Relaxed structures: P63/mmc CrSb(0001) on I4/mcm Ir3Si(110)

4 cells of CrSb(0001) on 2 of Ir3Si(110), with [1-100] along [1-10]; the film is strained by +2.6% and −4.3% in the plane and +1.0% along its normal. The learned potential PET-MAD placed the film on the substrate, for up to three pairs of terminations. DFT then relaxed up to 6 Å on each side of the interface, with the rest of the substrate held and the rest of the film rigid, and the same atoms of each slab alone.

The interface (20 Cr, 48 Ir, 20 Sb and 16 Si atoms), relaxed in r2SCAN+rVV10:
104
Lattice="5.0305 5.4175 0 -5.8343 5.4175 0 0 0 40.32" pbc="T T F"
Ir -2.604 3.038 6.615
Ir -0.713 5.081 6.615
Ir 4.719 5.081 6.615
Ir -3.006 8.456 6.615
Si -0.264 2.765 6.754
Si -3.052 5.351 6.76
Si 2.38 5.351 6.76
Si -0.666 8.182 6.754
Ir -4.575 6.768 7.894
Ir 0.857 6.768 7.894
Ir -1.458 1.355 8.462
Ir 1.054 4.058 8.458
Ir -1.86 6.772 8.462
Ir 0.652 9.476 8.458
Ir -1.662 4.062 8.922
Ir 3.771 4.062 8.922
Ir 2.199 2.368 10.29
Si -0.185 2.692 10.335
Si -3.133 5.431 10.334
Si 2.3 5.431 10.334
Ir -5.515 5.757 10.288
Ir -0.083 5.757 10.288
Ir 1.797 7.785 10.29
Si -0.587 8.11 10.335
Ir -1.659 4.063 11.658
Ir 3.773 4.063 11.658
Ir -1.459 1.354 12.143
Ir -4.376 4.063 12.143
Ir 1.057 4.063 12.143
Ir -1.86 6.772 12.143
Ir 1.258 1.354 12.629
Ir 0.856 6.772 12.629
Si -0.201 2.709 13.992
Ir -2.587 3.065 13.992
Ir 2.846 3.065 13.992
Ir -0.732 5.062 13.992
Ir 4.7 5.062 13.992
Si -3.118 5.417 13.992
Si 2.314 5.418 13.992
Si -0.603 8.126 13.992
Ir 1.275 1.373 15.346
Ir 0.84 6.755 15.359
Ir 3.557 6.778 15.804
Ir 0.662 9.466 15.803
Ir 1.049 4.073 15.852
Ir -1.85 6.765 15.852
Ir -1.688 4.032 16.347
Ir 3.794 4.085 16.337
Ir 0.41 0.441 17.566
Ir 2.232 2.405 17.702
Si 2.237 5.332 17.74
Ir 1.725 7.708 17.656
Si -0.682 8.042 17.74
Si -0.128 2.995 17.821
Si -2.839 5.511 17.819
Ir -0.159 5.678 17.796
Ir -1.32 1.454 19.132
Ir -4.285 4.208 19.132
Ir 3.862 4.159 19.081
Ir 1.142 4.055 19.626
Ir -1.875 6.855 19.623
Ir -1.553 4.177 19.841
Ir 1.209 1.301 20.046
Ir 1.596 7.569 20.403
Cr 0.023 5.875 20.986
Cr -2.968 8.501 21.175
Cr -0.975 2.015 21.39
Cr -3.751 4.594 21.39
Sb 2.388 5.533 22.334
Sb -0.49 8.207 22.336
Sb -1.479 4.256 22.672
Sb -4.495 6.859 22.697
Cr 0.133 5.991 23.905
Cr -2.808 8.676 23.883
Cr -1 1.877 23.983
Cr -3.887 4.558 23.983
Sb 0.677 3.662 25.338
Sb -2.231 6.362 25.337
Sb 1.717 7.698 25.34
Sb -1.197 10.409 25.342
Cr -0.961 1.888 26.726
Cr -3.878 4.597 26.726
Cr 0.096 5.952 26.726
Cr -2.821 8.66 26.726
Sb -1.581 4.146 28.114
Sb 2.393 5.5 28.114
Sb -4.498 6.855 28.114
Sb -0.524 8.209 28.114
Cr -0.961 1.888 29.503
Cr -3.878 4.597 29.503
Cr 0.096 5.952 29.503
Cr -2.821 8.66 29.503
Sb 0.716 3.694 30.891
Sb -2.201 6.403 30.891
Sb 1.773 7.758 30.891
Sb -1.144 10.466 30.891
Cr -0.961 1.888 32.28
Cr -3.878 4.597 32.28
Cr 0.096 5.952 32.28
Cr -2.821 8.66 32.28
Sb -1.581 4.146 33.668
Sb 2.393 5.5 33.668
Sb -4.498 6.855 33.668
Sb -0.524 8.209 33.668

The strained slab of P63/mmc CrSb(0001) alone (20 Cr and 20 Sb atoms), relaxed in r2SCAN+rVV10:
40
Lattice="5.0305 5.4175 0 -5.8343 5.4175 0 0 0 25.6" pbc="T T F"
Cr -0.923 1.938 6.595
Cr 3.051 3.292 6.595
Cr -3.84 4.647 6.595
Cr 0.134 6.001 6.596
Sb 1.422 1.538 7.914
Sb -1.495 4.246 7.914
Sb 2.479 5.601 7.914
Sb -0.439 8.31 7.914
Cr -0.917 1.944 9.331
Cr 3.057 3.298 9.331
Cr -3.835 4.652 9.331
Cr 0.139 6.007 9.331
Sb 0.717 3.704 10.703
Sb 4.691 5.058 10.703
Sb -2.2 6.412 10.703
Sb 1.774 7.767 10.703
Cr -0.913 1.948 12.106
Cr 3.061 3.302 12.106
Cr -3.83 4.657 12.106
Cr 0.144 6.011 12.106
Sb 1.384 1.497 13.494
Sb -1.533 4.205 13.494
Sb 2.441 5.56 13.494
Sb -0.476 8.268 13.494
Cr -0.913 1.948 14.883
Cr 3.061 3.302 14.883
Cr -3.83 4.657 14.883
Cr 0.144 6.011 14.883
Sb 0.764 3.754 16.271
Sb 4.738 5.108 16.271
Sb -2.153 6.463 16.271
Sb 1.821 7.817 16.271
Cr -0.913 1.948 17.66
Cr 3.061 3.302 17.66
Cr -3.83 4.657 17.66
Cr 0.144 6.011 17.66
Sb 1.384 1.497 19.048
Sb -1.533 4.205 19.048
Sb 2.441 5.56 19.048
Sb -0.476 8.268 19.048

The interface (20 Cr, 48 Ir, 20 Sb and 16 Si atoms), relaxed in r2SCAN+rVV10:
104
Lattice="5.0305 5.4175 0 -5.8343 5.4175 0 0 0 40.96" pbc="T T F"
Ir -1.458 1.354 6.723
Ir -1.859 6.772 6.723
Ir -4.578 6.768 6.988
Ir 0.854 6.768 6.988
Si -0.201 2.756 8.266
Ir -2.601 3.059 8.278
Ir 2.832 3.059 8.278
Ir -0.72 5.066 8.279
Si -3.118 5.37 8.265
Si 2.314 5.37 8.265
Si -0.603 8.174 8.266
Ir -1.121 10.483 8.279
Ir -4.575 6.77 9.658
Ir 0.857 6.77 9.658
Ir 1.054 4.062 10.072
Ir 0.652 9.479 10.072
Ir -1.458 1.357 10.17
Ir -1.86 6.774 10.17
Ir -1.662 4.063 10.612
Ir 3.77 4.063 10.612
Ir 0.331 0.356 11.968
Ir 2.185 2.353 11.968
Si -0.201 2.709 11.968
Si -3.118 5.417 11.968
Si 2.314 5.418 11.968
Ir -0.071 5.773 11.968
Ir 1.783 7.77 11.968
Si -0.603 8.126 11.968
Ir -1.659 4.063 13.331
Ir 3.773 4.063 13.331
Ir -1.459 1.354 13.816
Ir -4.376 4.063 13.816
Ir 1.057 4.063 13.816
Ir -1.86 6.772 13.816
Ir 1.258 1.354 14.302
Ir 0.856 6.772 14.302
Si -0.196 2.717 15.603
Si -3.11 5.423 15.601
Si 2.269 5.383 15.643
Si -0.632 8.079 15.644
Ir -2.566 3.086 15.693
Ir 4.674 5.033 15.662
Ir -0.718 5.077 15.696
Ir -3.007 8.461 15.69
Ir 1.224 1.319 17.001
Ir 0.878 6.795 17.104
Ir 3.561 6.75 17.518
Ir 0.635 9.469 17.519
Ir 1.031 4.08 17.569
Ir -1.843 6.747 17.566
Ir -1.648 4.077 18.002
Ir 3.778 4.069 18.014
Si 2.177 5.557 19.113
Si -0.457 7.999 19.11
Si -0.302 2.566 19.166
Si -3.253 5.304 19.172
Ir -3.675 7.741 19.228
Ir 0.274 0.294 19.489
Ir 1.87 7.868 19.573
Ir 0.732 4.247 20.529
Ir -1.644 6.46 20.528
Ir 3.611 3.91 20.662
Ir -0.847 2.099 21.41
Ir -3.675 4.739 21.419
Cr 2.216 6.027 21.64
Cr 0.002 8.094 21.638
Cr 1.809 1.953 21.683
Cr -1.281 4.466 22.013
Sb 4.872 5.253 22.653
Sb 1.088 4.091 23.233
Sb -1.834 6.802 23.228
Sb -2.843 2.791 23.267
Cr -4.222 7.151 24.523
Cr -1.232 4.524 24.646
Cr 2.769 5.827 24.569
Cr -0.231 8.612 24.565
Sb -0.661 2.189 25.994
Sb 3.297 3.552 26.031
Sb -3.603 4.92 25.995
Sb 0.398 6.28 26
Cr 1.674 1.803 27.378
Cr -1.243 4.512 27.378
Cr 2.731 5.866 27.378
Cr -0.186 8.575 27.378
Sb 1.054 4.061 28.766
Sb 5.028 5.415 28.766
Sb -1.863 6.769 28.766
Sb 2.111 8.124 28.766
Cr 1.674 1.803 30.155
Cr -1.243 4.512 30.155
Cr 2.731 5.866 30.155
Cr -0.186 8.575 30.155
Sb -0.623 2.255 31.543
Sb 3.351 3.609 31.543
Sb -3.54 4.963 31.543
Sb 0.434 6.318 31.543
Cr 1.674 1.803 32.932
Cr -1.243 4.512 32.932
Cr 2.731 5.866 32.932
Cr -0.186 8.575 32.932
Sb 1.054 4.061 34.32
Sb 5.028 5.415 34.32
Sb -1.863 6.769 34.32
Sb 2.111 8.124 34.32

The interface (20 Cr, 48 Ir, 20 Sb and 16 Si atoms), relaxed in r2SCAN+rVV10:
104
Lattice="5.0305 5.4175 0 -5.8343 5.4175 0 0 0 40.96" pbc="T T F"
Ir -1.649 4.047 6.761
Ir -2.051 9.465 6.761
Ir -4.364 4.066 7.141
Ir 1.068 4.066 7.141
Ir -1.864 6.769 7.139
Ir 3.568 6.769 7.139
Ir 1.256 1.352 7.484
Ir 0.854 6.77 7.484
Si -0.214 2.724 8.77
Si -3.1 5.407 8.779
Si 2.333 5.407 8.779
Si -0.616 8.141 8.77
Ir -2.614 3.033 8.908
Ir -0.705 5.09 8.908
Ir 4.727 5.09 8.908
Ir -3.016 8.45 8.908
Ir 1.255 1.352 10.211
Ir 0.853 6.77 10.211
Ir -1.46 1.356 10.726
Ir 1.054 4.061 10.725
Ir -1.862 6.774 10.726
Ir 0.652 9.478 10.725
Ir -1.663 4.063 11.206
Ir 3.77 4.063 11.206
Ir 0.331 0.356 12.555
Ir 2.185 2.353 12.555
Si -0.201 2.709 12.555
Si -3.118 5.417 12.555
Si 2.314 5.418 12.555
Ir -0.071 5.773 12.555
Ir 1.783 7.77 12.555
Si -0.603 8.126 12.555
Ir -1.659 4.063 13.918
Ir 3.773 4.063 13.918
Ir -1.459 1.354 14.403
Ir -4.376 4.063 14.403
Ir 1.057 4.063 14.403
Ir -1.86 6.772 14.403
Ir 1.258 1.354 14.889
Ir 0.856 6.772 14.889
Si -0.213 2.717 16.167
Si -3.11 5.406 16.167
Si 2.324 5.41 16.175
Si -0.614 8.135 16.173
Ir -2.586 3.066 16.299
Ir 2.842 3.063 16.275
Ir -0.73 5.064 16.277
Ir 4.698 5.06 16.283
Ir 1.244 1.343 17.64
Ir 0.86 6.78 17.632
Ir -1.44 1.408 18.136
Ir 0.988 4.032 18.085
Ir -4.324 4.09 18.136
Ir -1.89 6.701 18.081
Ir 3.778 4.072 18.61
Ir -1.681 4.042 18.842
Si 2.178 5.526 19.472
Si -0.487 8 19.464
Si -0.081 2.612 19.814
Si -3.225 5.532 19.814
Ir 2.272 2.447 19.988
Ir 0.277 0.3 20.093
Ir -0.11 5.739 20.137
Ir 1.754 7.746 20.264
Cr -1.591 4.155 21.557
Cr -0.784 7.777 21.847
Cr 1.949 5.252 21.858
Cr 1.327 1.461 22.062
Sb 4.572 4.955 22.829
Sb 1.728 7.747 22.973
Sb 0.523 3.599 23.357
Sb -2.314 6.231 23.354
Cr 2.273 5.398 24.51
Cr -0.653 8.114 24.508
Cr 1.118 1.235 24.611
Cr -1.783 3.96 24.619
Sb 2.809 3.058 25.913
Sb -0.101 5.775 25.934
Sb -1.185 1.679 25.987
Sb -4.104 4.389 25.986
Cr 1.17 1.292 27.35
Cr -1.747 4.001 27.35
Cr 2.227 5.356 27.35
Cr -0.69 8.064 27.35
Sb 0.55 3.55 28.738
Sb 4.524 4.904 28.738
Sb -2.367 6.258 28.738
Sb 1.607 7.613 28.738
Cr 1.17 1.292 30.127
Cr -1.747 4.001 30.127
Cr 2.227 5.356 30.127
Cr -0.69 8.064 30.127
Sb -1.127 1.744 31.515
Sb 2.847 3.098 31.515
Sb -4.044 4.453 31.515
Sb -0.07 5.807 31.515
Cr 1.17 1.292 32.904
Cr -1.747 4.001 32.904
Cr 2.227 5.356 32.904
Cr -0.69 8.064 32.904
Sb 0.55 3.55 34.292
Sb 4.524 4.904 34.292
Sb -2.367 6.258 34.292
Sb 1.607 7.613 34.292

The slab of I4/mcm Ir3Si(110) alone (48 Ir and 16 Si atoms), relaxed in r2SCAN+rVV10:
64
Lattice="5.0305 5.4175 0 -5.8343 5.4175 0 0 0 26.88" pbc="T T F"
Ir -1.649 4.047 6.831
Ir -2.051 9.465 6.831
Ir -4.364 4.066 7.211
Ir 1.068 4.066 7.211
Ir -1.864 6.769 7.21
Ir 3.568 6.769 7.21
Ir 1.256 1.352 7.554
Ir 0.854 6.77 7.554
Si -0.214 2.724 8.841
Si -3.1 5.407 8.85
Si 2.333 5.407 8.85
Si -0.616 8.141 8.841
Ir -2.614 3.033 8.978
Ir -0.705 5.09 8.979
Ir 4.727 5.09 8.979
Ir -3.016 8.45 8.978
Ir 1.255 1.352 10.281
Ir 0.853 6.77 10.281
Ir -1.46 1.356 10.796
Ir 1.054 4.061 10.795
Ir -1.862 6.774 10.796
Ir 0.652 9.478 10.795
Ir -1.663 4.063 11.277
Ir 3.77 4.063 11.277
Ir 0.331 0.356 12.626
Ir 2.185 2.353 12.626
Si -0.201 2.709 12.626
Si -3.118 5.417 12.626
Si 2.314 5.418 12.626
Ir -0.071 5.773 12.626
Ir 1.783 7.77 12.626
Si -0.603 8.126 12.626
Ir -1.659 4.063 13.988
Ir 3.773 4.063 13.988
Ir -1.459 1.354 14.474
Ir -4.376 4.063 14.474
Ir 1.057 4.063 14.474
Ir -1.86 6.772 14.474
Ir 1.258 1.354 14.959
Ir 0.856 6.772 14.959
Si -0.18 2.738 16.304
Ir -2.583 3.05 16.329
Ir 2.83 3.068 16.329
Ir -0.737 5.077 16.329
Si -3.139 5.389 16.305
Si 2.341 5.441 16.305
Si -0.63 8.104 16.305
Ir -1.119 10.476 16.328
Ir 1.257 1.355 17.706
Ir 0.856 6.772 17.706
Ir 1.05 4.005 18.112
Ir -4.369 4.122 18.111
Ir -1.803 6.783 18.111
Ir 3.514 6.761 18.111
Ir -1.66 4.063 18.751
Ir 3.772 4.063 18.751
Ir 0.155 0.582 20.008
Si 0.022 2.946 20.014
Si -3.341 5.177 20.018
Ir 0.166 5.616 20.009
Si 2.533 5.657 20.014
Ir -3.474 7.541 20.01
Si -0.826 7.887 20.017
Ir 1.541 7.93 20.01
